Relaxed structures: PtSe2 on PtSeS

In the stack, the two sheets are strained by up to about 3% to share a cell.

The stack (Pt14S7Se21), relaxed in r2SCAN+rVV10:
42
Lattice="9.6514 0 0 -4.8257 8.3583 0 0 0 22.556" pbc="T T F"
Se 2.068 0.397 7.023
Se 8.272 1.593 7.023
Se 4.825 2.786 7.023
Se 1.377 3.979 7.021
Se -2.068 5.176 7.022
Se 4.136 6.368 7.022
Se 0.692 7.562 7.022
Pt -0.001 0 8.353
Pt 6.203 1.194 8.354
Pt 2.758 2.389 8.353
Pt -0.69 3.582 8.352
Pt 5.516 4.775 8.353
Pt 2.068 5.97 8.352
Pt -1.378 7.165 8.352
S -3.441 6.769 9.543
S 4.134 0.801 9.558
S 0.682 1.994 9.553
S 6.897 3.183 9.56
S 3.449 4.376 9.557
S 0.002 5.573 9.561
S 2.754 7.952 9.554
Se 7.894 0.576 12.884
Se 1.698 1.76 12.884
Se 5.134 2.955 12.875
Se -1.07 4.148 12.875
Se 2.375 5.348 12.877
Se 5.821 6.534 12.892
Se -0.379 7.729 12.877
Pt 0.31 0.171 14.23
Pt 3.758 1.364 14.229
Pt 7.204 2.559 14.229
Pt 0.999 3.753 14.227
Pt 4.445 4.945 14.23
Pt -1.756 6.139 14.228
Pt 1.688 7.334 14.228
Se 5.827 0.966 15.581
Se -0.38 2.161 15.58
Se 3.066 3.352 15.58
Se 6.513 4.549 15.58
Se 0.311 5.742 15.578
Se 3.758 6.936 15.579
Se -2.447 8.13 15.579
